Relaxed structures: amorphous Fe56Co24B20

A learned potential made each cell by melting and quenching, and DFT then relaxed it at 0 K.

A cell of the glass, with its volume free (20 B, 24 Co and 56 Fe atoms), relaxed in r2SCAN:
100
Lattice="10.1142 0 0 0 10.1142 0 0 0 10.1142" pbc="T T T"
B 8.007 5.123 0.19
B 7.252 8.181 0.174
Fe 5.673 9.469 0.181
Fe 7.795 0.664 0.323
Fe 0.03 5.578 0.295
B 2.098 9.568 0.337
Co 9.118 8.696 0.705
Fe 5.707 4.023 0.767
Fe 6.271 6.443 0.817
Co 1.838 4.17 0.967
Fe 9.722 2.79 1.062
Co 5.565 1.641 1.232
Fe 1.612 1.355 1.446
Fe 2.324 6.593 1.404
B 9.629 0.581 1.564
Co 4.578 7.707 1.718
Fe 8.388 6.641 1.76
B 0.249 7.168 1.755
Fe 7.905 4.28 2.05
Fe 1.027 9.088 1.983
Fe 3.593 2.713 2.14
Fe 3.518 9.861 2.063
Fe 7.009 8.526 2.205
B 5.775 10.034 2.267
Fe 4.254 5.231 2.35
Co 7.64 1.534 2.585
B 1.475 3.145 2.728
Fe 0.056 5.001 2.842
Co 5.945 3.466 3.079
Fe 8.936 9.484 3.147
B 1.335 7.047 3.157
Fe 10.07 1.633 3.384
Co 2.264 5.07 3.51
Fe 5.917 6.621 3.48
Co 5.05 1.229 3.597
Fe 3.233 7.663 3.571
B 6.877 0.009 3.824
Fe 2.371 1.412 3.858
Co 5.209 8.912 3.939
Co 9.684 7.402 3.95
Co 8.523 3.352 4.098
B 3.429 9.795 4.124
Fe 7.982 5.791 4.284
Fe 1.401 9.177 4.276
Fe 3.823 3.365 4.402
Fe 0.96 3.31 4.763
Fe 7.545 8.245 4.877
Co 8.461 0.7 5.037
Fe 3.951 5.899 5.022
Fe 5.928 4.65 5.127
Fe 6.561 2.214 5.199
Fe 1.511 6.718 5.266
B 9.622 9.08 5.265
Fe 3.989 1 5.663
Fe 9.809 5.117 5.714
Fe 1.066 0.927 5.843
B 2.555 2.548 5.873
B 7.886 4.237 5.918
Co 3.318 8.746 5.88
Co 6.169 9.979 5.897
Fe 5.312 7.51 5.998
Co 2.37 4.71 6.145
Co 8.988 2.593 6.328
Fe 4.441 3.339 6.663
Fe 7.176 6.061 6.748
Fe 9.082 7.419 6.669
Fe 1.061 8.476 6.757
B 5.451 1.512 6.994
B 6.932 8.214 6.957
Fe 9.435 0.001 7.173
Co 0.967 3.179 7.235
Co 6.695 3.468 7.388
Fe 4.762 5.571 7.385
Co 3.003 7.131 7.63
Co 7.375 1.176 7.674
Fe 3.115 1.691 7.74
B 0.882 1.205 7.883
Fe 0.773 6.031 7.854
Fe 4.804 9.589 7.861
Fe 8.875 4.583 8.047
Fe 2.189 9.732 8.318
Fe 2.669 4.474 8.468
B 9.729 8.496 8.517
Fe 7.721 9.162 8.514
Co 5.816 7.494 8.607
Fe 9.305 2.197 8.685
B 4.865 3.997 8.715
Fe 6.556 5.185 8.915
Fe 5.543 1.916 9.006
B 0.538 3.999 9.141
Fe 8.439 6.849 9.159
Fe 1.585 2.285 9.448
B 2.202 6.205 9.485
Fe 0.215 0.217 9.686
Fe 1.045 7.833 9.779
Fe 3.59 8.189 9.768
Co 7.544 3.028 9.888
Co 4.17 5.739 9.913
Fe 3.665 0.684 9.974
Co 3.718 3.048 10.041

A cell of the glass, with its volume free (20 B, 24 Co and 56 Fe atoms), relaxed in r2SCAN:
100
Lattice="10.111 0 0 0 10.111 0 0 0 10.111" pbc="T T T"
Co 9.936 5.557 0.195
Co 2.597 8.473 0.219
B 8.356 1.321 0.277
Co 3.46 4.302 0.384
Fe 9.666 3.128 0.463
Co 2.111 6.228 0.627
B 8.928 7.284 0.627
Fe 6.765 8.005 0.655
Fe 8.876 9.405 0.797
B 1.378 4.256 0.918
Fe 7.576 5.638 0.859
Fe 6.479 0.465 1.017
Fe 4.621 2.246 1.051
Fe 7.153 2.91 1.127
Fe 1.981 2.157 1.192
Co 1.095 10.011 1.186
Fe 5.503 4.748 1.625
B 3.903 6.087 1.591
Fe 3.432 0.027 1.763
Fe 0.567 7.822 1.787
Co 4.645 8.033 1.828
Fe 9.135 1.403 2.211
B 6.359 6.627 2.244
Fe 8.795 4.357 2.29
Fe 8.399 7.534 2.524
Fe 2.98 4.403 2.633
Fe 0.651 5.611 2.618
B 7.629 9.777 2.64
B 7.147 1.527 2.792
Fe 0.739 3.219 2.939
Fe 2.665 7.275 2.929
Fe 5.472 0.433 3.178
Co 1.49 0.941 3.316
Fe 3.471 2.083 3.348
B 1.574 9.022 3.298
Fe 5.717 3.062 3.382
Fe 6.254 8.277 3.449
Fe 9.658 9.543 3.382
Fe 4.844 5.827 3.611
Fe 7.566 5.76 3.801
Co 8.065 2.975 3.937
Co 3.424 9.717 4.199
Fe 0.276 7.39 4.415
Fe 7.579 0.547 4.687
Fe 2.153 5.548 4.669
Co 4.166 7.686 4.735
Fe 9.822 1.605 4.823
Co 8.135 8.099 4.814
Fe 9.8 4.575 4.928
Co 1.762 2.954 4.981
Co 3.942 3.773 5.069
B 2.745 1.264 5.337
Fe 4.896 1.479 5.333
B 6.649 2.508 5.363
Fe 6.297 4.567 5.356
Fe 1.208 9.809 5.423
Co 6.232 6.941 5.537
B 9.285 9.602 5.469
Co 5.724 9.353 5.57
B 0.736 6.214 6.131
Fe 2.33 7.819 6.071
Fe 4.056 5.78 6.172
B 0.195 3.005 6.258
Fe 8.416 6.098 6.308
Fe 8.212 3.192 6.455
Fe 10.003 8.067 6.847
Co 6.717 1.137 6.906
Co 1.741 4.466 6.876
Fe 3.586 10.066 6.876
Fe 7.668 8.788 6.971
Fe 9.192 0.801 7.108
Fe 1.406 1.558 7.105
Fe 3.524 2.491 7.13
Co 5.732 3.347 7.247
Fe 4.679 7.849 7.299
Fe 6.105 5.85 7.567
B 5.809 9.567 7.695
Co 10.074 5.798 7.936
Co 1.387 9.448 8.073
Fe 9.971 3.408 8.186
Fe 3.676 4.857 8.273
Fe 2.149 6.815 8.251
B 3.191 8.638 8.437
B 9.355 9.226 8.518
Co 7.952 4.774 8.732
B 6.27 7.975 8.673
Fe 7.762 2.402 8.791
Fe 8.267 7.271 8.809
Fe 5.415 1.401 8.886
Fe 7.47 9.973 9.024
B 4.038 2.889 9.145
Co 1.97 2.957 9.088
B 1.512 4.917 9.155
Fe 2.923 0.786 9.326
Fe 0.105 0.986 9.426
Co 5.764 4.082 9.514
B 6.492 6.296 9.462
Co 0.352 7.852 9.514
Fe 4.859 9.285 9.595
Fe 4.49 6.767 9.684

A cell of the glass, with its volume free (20 B, 24 Co and 56 Fe atoms), relaxed in r2SCAN:
100
Lattice="10.1247 0 0 0 10.1247 0 0 0 10.1247" pbc="T T T"
Co 3.982 8.818 0.025
Fe 0.665 0.904 0.169
Co 2.651 6.633 0.228
Co 1.758 9.042 0.436
B 2.621 4.484 0.47
Fe 0.68 5.18 0.556
B 0.6 7.389 0.613
Fe 3.076 0.986 0.759
Co 7.069 2.459 0.875
Fe 8.512 4.766 1.063
B 4.03 5.291 1.118
Co 4.202 3.107 1.16
Fe 6.064 4.87 1.163
Fe 9.38 8.966 1.227
B 5.432 9.001 1.373
Fe 6.876 7.32 1.568
Fe 1.498 2.929 1.655
Fe 7.278 9.974 1.742
Fe 9.221 1.883 2
Fe 4.411 7.091 2.085
Co 5.195 0.968 2.278
Fe 9.661 6.664 2.254
B 5.812 2.942 2.416
Fe 2.301 5.328 2.377
Co 3.471 9.384 2.386
Fe 0.933 0.271 2.528
Fe 1.674 7.837 2.458
B 7.728 5.874 2.707
Fe 10.096 4.273 2.992
Co 7.409 3.956 3.076
B 8.862 9.913 3.093
Fe 4.668 4.682 3.166
Fe 2.826 1.621 3.282
Co 8.011 7.949 3.382
Fe 7.413 1.627 3.459
Fe 5.66 8.778 3.484
B 0.696 2.291 3.591
Co 6.216 6.262 4.031
B 4.154 0.201 4.142
B 5.894 0.581 4.226
B 3.051 5.5 4.241
Fe 4.897 2.461 4.277
Fe 1.066 6.219 4.265
Fe 3.61 7.469 4.27
Fe 2.164 3.69 4.425
Co 2.147 9.634 4.418
Fe 8.816 5.745 4.499
Fe 9.984 8.416 4.495
Fe 9.724 0.763 4.617
Fe 8.992 3.111 4.812
Fe 7.62 9.634 4.911
Fe 6.721 4.006 5.289
B 1.677 7.88 5.342
Fe 4.469 4.88 5.569
Co 0.935 2.204 5.841
Co 5.181 0.016 5.911
Co 7.895 7.431 5.864
Fe 5.593 7.828 5.861
Fe 3.056 1.141 5.966
Fe 7.034 1.642 5.954
Fe 0.471 4.628 6.103
B 6.229 5.915 6.226
Fe 2.485 6.118 6.157
Fe 3.329 8.662 6.374
Co 4.95 2.494 6.591
B 9.146 8.878 6.557
Fe 1.063 9.581 6.582
Fe 8.219 5.293 6.786
Fe 0.245 7.034 6.921
Fe 9.051 0.754 6.98
Fe 2.835 3.488 7.019
Fe 8.82 3.07 7.295
Fe 7.146 9.515 7.47
Co 5.817 4.34 7.551
Fe 4.34 6.363 7.599
B 5.448 0.753 7.725
B 8.459 7.816 7.825
B 0.786 3.476 7.853
Co 0.815 1.477 8.049
Co 6.73 6.838 8.032
Co 4.947 8.81 8.11
Co 2.394 7.905 8.305
Co 6.904 2.088 8.407
Fe 1.997 5.259 8.374
Co 2.691 0.179 8.538
Fe 9.759 5.053 8.56
Fe 10.08 8.949 8.731
Co 4.269 2.186 8.755
Fe 7.412 4.457 9.134
B 0.823 6.798 9.101
Co 4.183 4.616 9.283
Fe 2.141 2.903 9.425
Fe 8.373 0.662 9.633
Fe 9.509 2.913 9.737
B 5.708 3.274 9.669
Fe 8.924 6.952 9.693
Fe 7.055 8.602 9.726
Fe 5.599 0.569 9.929
Fe 5.094 6.787 9.904
B 7.069 6.266 9.987

A cell of the glass, with its volume free (20 B, 24 Co and 56 Fe atoms), relaxed in r2SCAN:
100
Lattice="10.1201 0 0 0 10.1201 0 0 0 10.1201" pbc="T T T"
Fe 7.69 1.31 0.169
Fe 3.097 2.509 0.35
Co 5.182 4.501 0.291
Fe 5.441 2.076 0.375
Fe 1.584 6.408 0.419
Fe 8.149 8.786 0.387
Co 5.664 9.527 0.439
Fe 7.331 6.274 0.479
Co 4.826 7.001 0.478
Fe 0.746 8.902 0.464
B 3.902 0.604 0.595
Fe 0.044 1.075 0.636
Fe 9.531 4.936 0.599
B 9.122 2.817 0.955
Co 3.287 8.858 1.071
Fe 7.261 3.741 1.197
Fe 1.09 3.202 1.424
Co 3.216 4.758 1.393
Fe 9.563 6.973 1.781
Fe 2.059 0.533 1.983
B 6.447 1.93 2.237
Co 6.986 9.985 2.34
Co 4.626 0.83 2.424
Fe 3.331 6.928 2.421
Fe 9.487 9.489 2.447
B 7.946 5.457 2.484
Fe 5.733 5.644 2.52
Co 5.215 8.379 2.49
Co 8.395 1.716 2.554
Fe 7.388 7.562 2.592
Co 1.346 8.11 2.601
Fe 9.339 3.85 2.717
Fe 4.968 3.294 2.802
Fe 1.247 5.351 2.773
Co 2.671 2.819 3.247
Co 0.466 1.536 3.405
Fe 7.214 3.816 3.824
Fe 3.511 5.101 3.849
B 0.812 3.531 3.925
Co 3.294 9.191 3.915
B 5.236 9.741 3.975
B 2.235 0.866 4.107
Fe 6.516 1.257 4.375
Fe 9.357 7.686 4.359
B 5.389 4.841 4.525
Fe 4.81 7.166 4.499
Fe 8.668 0.247 4.621
Co 9.565 5.219 4.568
Fe 1.875 6.891 4.606
Co 6.917 8.759 4.551
Fe 0.925 9.41 4.624
Fe 4.098 1.406 4.723
Fe 7.275 6.101 4.735
B 5.593 3.04 4.943
Fe 9.168 2.674 4.956
Co 1.743 4.717 5.341
Fe 1.635 2.361 5.583
B 7.133 2.752 5.713
Co 3.846 3.57 5.685
B 2.617 0.122 5.752
B 0.7 7.865 6.072
Fe 4.909 9.709 6.112
B 7.028 10.042 6.134
Fe 2.982 8.135 6.232
Co 0.168 0.776 6.311
Co 6.033 4.494 6.418
Fe 3.929 5.85 6.498
Fe 6.196 7.54 6.454
Fe 8.343 4.092 6.625
Fe 8.845 8.866 6.557
Fe 9.487 6.404 6.659
Co 5.631 1.889 6.795
B 7.393 5.936 6.933
B 9.741 2.521 7.013
Fe 3.182 1.545 7.175
Fe 8.011 1.484 7.221
B 2.478 3.744 7.19
Fe 0.484 4.269 7.2
Fe 1.669 6.419 7.519
Fe 1.18 9.235 7.535
B 3.28 9.579 7.633
Fe 4.315 3.559 8.249
Fe 6.778 9.695 8.195
Fe 1.22 2.144 8.326
Co 7.753 7.555 8.251
Co 4.828 8.121 8.27
Co 5.887 5.859 8.476
Fe 9.413 0.005 8.711
B 6.353 1.537 8.659
Fe 6.757 3.495 8.709
Fe 8.365 5.299 8.668
Fe 4.549 0.551 8.765
B 0.306 5.453 8.882
Fe 9.208 3.042 9.032
Co 3.578 5.851 8.955
Fe 9.864 7.406 9.107
Fe 2.674 8.058 9.076
Fe 1.9 4.265 9.282
Fe 2.227 0.376 9.458
B 6.363 7.923 9.598
